Relaxed structures from a DFT study of acetone adsorbed on amorphous SiO2 with 4.1 OH per nm²

They can include metastable forms and reference structures, such as a clean host or a free molecule. Learned potentials proposed many of the starting structures, and made any amorphous part.

A slab (C3H18O61Si29), relaxed in r2SCAN+rVV10 with the first 34 atoms held:
111
Lattice="12.0481 0 0 -0.1842 12.0409 0 0 0 32" pbc="T T F"
H 6.495 8.504 5
H 1.397 2.37 5.221
H 5.891 4.253 5.189
H 11.44 11.547 5.236
O 0.269 11.591 5.618
O 0.771 2.226 5.933
O 8.161 3.645 6.092
H 10.633 4.226 6.212
Si 6.606 3.958 6.436
Si 6.571 8.685 6.449
Si 0.771 0.764 6.654
O 7.192 10.182 6.744
H 2.94 4.14 6.884
Si 9.444 3.98 7.027
O 5.941 2.668 7.147
O 7.549 7.546 7.092
O 5.076 8.57 7.086
O 2.237 0.405 7.21
O 6.488 5.182 7.481
O 9.145 0.083 7.704
O 11.695 0.874 7.784
O 9.067 5.368 7.81
O 3.884 10.753 7.875
O 9.703 2.679 7.951
Si 7.654 6.183 7.968
Si 7.948 10.878 8
Si 3.326 0.06 8.346
Si 10.2 1.178 8.301
Si 4.285 9.267 8.312
O 8.806 9.659 8.647
O 2.967 8.441 8.835
O 6.863 11.426 9.101
O 5.329 9.28 9.562
O 2.308 11.819 9.685
Si 3.022 4.295 8.329
O 3.022 5.891 8.454
O 4.469 1.165 8.66
Si 5.369 2.513 8.669
O 4.391 3.748 8.989
O 1.818 3.591 9.159
O 7.321 6.416 9.536
Si 2.853 7.018 9.567
O 6.527 2.613 9.812
O 10.354 1.099 9.901
Si 9.195 9.471 10.216
O 1.406 6.773 10.263
O 11.731 3.286 10.536
O 10.677 10 10.511
O 4.133 7.027 10.577
Si 1.296 3.311 10.667
O 9.005 7.955 10.709
Si 7.109 11.49 10.706
O 9.038 3.188 10.754
Si 10.449 2.375 10.904
Si 4.966 8.398 10.91
O 7.972 0.859 11.041
Si 7.615 2.432 11.008
Si 7.662 7.077 10.966
Si 2.002 0.276 11.14
O 8.17 10.352 11.101
O 1.946 1.915 11.231
O 0.328 11.784 11.381
O 6.409 7.988 11.49
O 1.697 4.57 11.65
Si 1.172 6.123 11.735
O 5.864 11.329 11.727
Si 11.408 10.583 11.829
O 3.978 9.255 11.852
O 7.951 6.044 12.168
O 11.713 6.139 12.339
O 2.763 11.62 12.265
O 10.715 1.855 12.395
O 0.212 9.324 12.385
O 7.142 2.762 12.519
O 1.963 7.181 12.697
O 10.342 11.242 12.88
Si 3.373 10.273 12.954
Si 1.165 8.453 13.37
Si 5.96 11.284 13.378
Si 10.336 0.723 13.488
H 8.032 10.445 13.576
Si 8.26 6.446 13.729
Si 11.203 6.578 13.846
O 9.717 7.186 13.753
O 6.245 0.737 13.946
O 8.781 0.987 13.853
H 3.473 1.905 13.925
Si 7.401 1.868 13.883
H 3.321 4.564 13.867
O 2.287 9.493 13.879
O 7.13 10.264 13.866
O 4.57 10.696 13.936
H 7.038 8.309 14.146
O 7.118 7.37 14.371
O 0.167 7.731 14.427
O 8.391 5.09 14.619
O 11.329 0.855 14.744
H 2.078 1.051 14.655
H 11.813 1.696 14.841
C 2.757 1.896 14.751
O 0.784 3.215 14.811
C 2.015 3.188 14.8
C 2.819 4.445 14.832
H 11.814 4.585 14.821
O 11.127 5.291 14.822
H 9.31 4.929 14.905
H 2.196 5.316 15.024
H 7.553 3.713 15.074
O 7.243 2.79 15.175
H 3.61 4.372 15.581
H 3.358 1.788 15.659

A slab (C3H18O61Si29), relaxed in r2SCAN+rVV10 with the first 34 atoms held:
111
Lattice="12.0481 0 0 -0.1842 12.0409 0 0 0 32" pbc="T T F"
H 6.495 8.504 5
H 1.397 2.37 5.221
H 5.891 4.253 5.189
H 11.44 11.547 5.236
O 0.269 11.591 5.618
O 0.771 2.226 5.933
O 8.161 3.645 6.092
H 10.633 4.226 6.212
Si 6.606 3.958 6.436
Si 6.571 8.685 6.449
Si 0.771 0.764 6.654
O 7.192 10.182 6.744
H 2.94 4.14 6.884
Si 9.444 3.98 7.027
O 5.941 2.668 7.147
O 7.549 7.546 7.092
O 5.076 8.57 7.086
O 2.237 0.405 7.21
O 6.488 5.182 7.481
O 9.145 0.083 7.704
O 11.695 0.874 7.784
O 9.067 5.368 7.81
O 3.884 10.753 7.875
O 9.703 2.679 7.951
Si 7.654 6.183 7.968
Si 7.948 10.878 8
Si 3.326 0.06 8.346
Si 10.2 1.178 8.301
Si 4.285 9.267 8.312
O 8.806 9.659 8.647
O 2.967 8.441 8.835
O 6.863 11.426 9.101
O 5.329 9.28 9.562
O 2.308 11.819 9.685
Si 3.013 4.29 8.328
O 3.007 5.886 8.464
O 4.471 1.163 8.661
Si 5.365 2.514 8.666
O 4.382 3.744 8.992
O 1.803 3.568 9.136
O 7.319 6.42 9.534
Si 2.846 7.02 9.572
O 6.532 2.62 9.801
O 10.346 1.094 9.903
Si 9.196 9.472 10.216
O 1.402 6.79 10.274
O 10.679 10 10.504
O 11.731 3.269 10.552
O 4.133 7.027 10.576
Si 1.299 3.307 10.655
O 8.998 7.959 10.715
Si 7.104 11.49 10.705
O 9.042 3.177 10.782
Si 10.452 2.359 10.92
Si 4.961 8.399 10.911
O 7.959 0.861 11.049
Si 7.607 2.436 11.005
Si 7.656 7.078 10.966
Si 2.008 0.28 11.14
O 8.174 10.359 11.104
O 1.957 1.917 11.222
O 0.331 11.789 11.374
O 6.405 7.989 11.495
O 1.715 4.576 11.607
Si 1.185 6.122 11.745
O 5.858 11.32 11.722
Si 11.42 10.581 11.818
O 3.971 9.258 11.85
O 7.943 6.034 12.158
O 11.725 6.134 12.342
O 2.764 11.624 12.268
O 10.721 1.824 12.412
O 0.222 9.327 12.376
O 7.099 2.774 12.504
O 1.973 7.191 12.697
O 10.353 11.238 12.873
H 4.175 3.969 13.035
Si 3.366 10.272 12.957
Si 1.167 8.451 13.371
Si 5.948 11.278 13.373
Si 10.282 0.698 13.485
H 8.003 10.383 13.471
Si 8.268 6.414 13.719
O 9.717 7.161 13.745
O 8.739 1.012 13.839
Si 11.213 6.575 13.847
O 6.21 0.738 13.933
Si 7.349 1.88 13.866
O 2.281 9.498 13.884
O 7.129 10.271 13.862
O 4.567 10.684 13.939
H 3.222 1.752 14.004
C 3.931 4.344 14.035
H 3.895 5.431 14.017
H 7.018 8.25 14.164
O 7.12 7.314 14.387
O 0.154 7.746 14.421
C 2.617 3.765 14.456
O 1.63 4.472 14.607
O 8.42 5.044 14.588
H 1.554 1.908 14.652
C 2.574 2.287 14.698
H 4.729 3.99 14.693
O 11.21 0.782 14.809
O 11.141 5.279 14.822
H -0.07 4.775 14.893
H 9.341 4.889 14.87
H 7.547 3.712 15.063
O 7.205 2.798 15.164
H 10.93 1.36 15.52
H 2.975 2.098 15.7

A slab (C3H18O61Si29), relaxed in r2SCAN+rVV10 with the first 34 atoms held:
111
Lattice="12.0481 0 0 -0.1842 12.0409 0 0 0 32" pbc="T T F"
H 6.495 8.504 5
H 1.397 2.37 5.221
H 5.891 4.253 5.189
H 11.44 11.547 5.236
O 0.269 11.591 5.618
O 0.771 2.226 5.933
O 8.161 3.645 6.092
H 10.633 4.226 6.212
Si 6.606 3.958 6.436
Si 6.571 8.685 6.449
Si 0.771 0.764 6.654
O 7.192 10.182 6.744
H 2.94 4.14 6.884
Si 9.444 3.98 7.027
O 5.941 2.668 7.147
O 7.549 7.546 7.092
O 5.076 8.57 7.086
O 2.237 0.405 7.21
O 6.488 5.182 7.481
O 9.145 0.083 7.704
O 11.695 0.874 7.784
O 9.067 5.368 7.81
O 3.884 10.753 7.875
O 9.703 2.679 7.951
Si 7.654 6.183 7.968
Si 7.948 10.878 8
Si 3.326 0.06 8.346
Si 10.2 1.178 8.301
Si 4.285 9.267 8.312
O 8.806 9.659 8.647
O 2.967 8.441 8.835
O 6.863 11.426 9.101
O 5.329 9.28 9.562
O 2.308 11.819 9.685
Si 2.984 4.273 8.335
O 2.988 5.871 8.465
Si 5.341 2.515 8.636
O 4.466 1.16 8.656
O 4.355 3.731 8.996
O 1.777 3.53 9.142
O 7.345 6.416 9.544
O 6.588 2.626 9.649
Si 2.88 7.012 9.573
O 10.298 1.091 9.912
Si 9.25 9.503 10.212
O 1.475 6.742 10.336
O 4.184 7.025 10.549
O 10.793 9.856 10.481
O 11.717 3.205 10.614
Si 1.29 3.227 10.664
O 8.999 8.003 10.72
Si 7.153 11.55 10.709
O 9.014 3.224 10.779
Si 10.386 2.348 10.938
Si 7.54 2.539 10.938
Si 4.995 8.399 10.905
Si 7.68 7.104 10.964
O 7.869 0.968 11.147
O 8.323 10.509 11.071
Si 2 0.207 11.157
O 1.912 1.835 11.236
O 0.341 11.665 11.43
O 6.441 8.023 11.486
O 1.764 4.458 11.63
O 5.903 11.31 11.712
Si 1.299 6.008 11.773
Si 11.644 10.279 11.786
O 4.027 9.237 11.875
O 0.674 9.096 12.077
O 6.791 3.095 12.25
O 7.98 6.11 12.198
O 2.78 11.576 12.28
O 11.832 6.036 12.367
O 10.537 1.817 12.451
O 2.16 6.958 12.786
Si 3.461 10.271 12.975
O 10.646 10.464 13.052
Si 1.408 8.314 13.306
Si 5.978 11.509 13.352
O 6.117 1.025 13.747
Si 6.872 2.452 13.747
Si 8.319 6.605 13.721
O 9.839 7.184 13.718
Si 11.312 6.559 13.831
H 0.447 0.42 13.889
Si 9.93 1.633 13.923
O 2.439 9.402 13.913
O 4.65 10.789 13.923
H 7.29 8.626 14.009
O 7.25 10.725 13.968
O 8.444 2.195 14.087
H 8.1 11.196 14.058
O 9.846 0.054 14.325
O 7.305 7.705 14.303
O 0.272 7.754 14.329
C 10.692 11.083 14.324
H 0.763 10.927 14.624
C -0.003 11.7 14.622
H 11.437 4.426 14.673
O 8.225 5.298 14.694
O 6.186 3.39 14.849
O 10.94 2.498 14.886
O 11.243 5.345 14.907
H 6.682 4.208 15.007
H 9.068 5.043 15.089
H 9.334 9.612 15.106
C 10.278 10.08 15.38
H 11.034 9.306 15.476
H 0.168 0.116 15.611
H 10.789 2.442 15.833
H 10.159 10.591 16.335
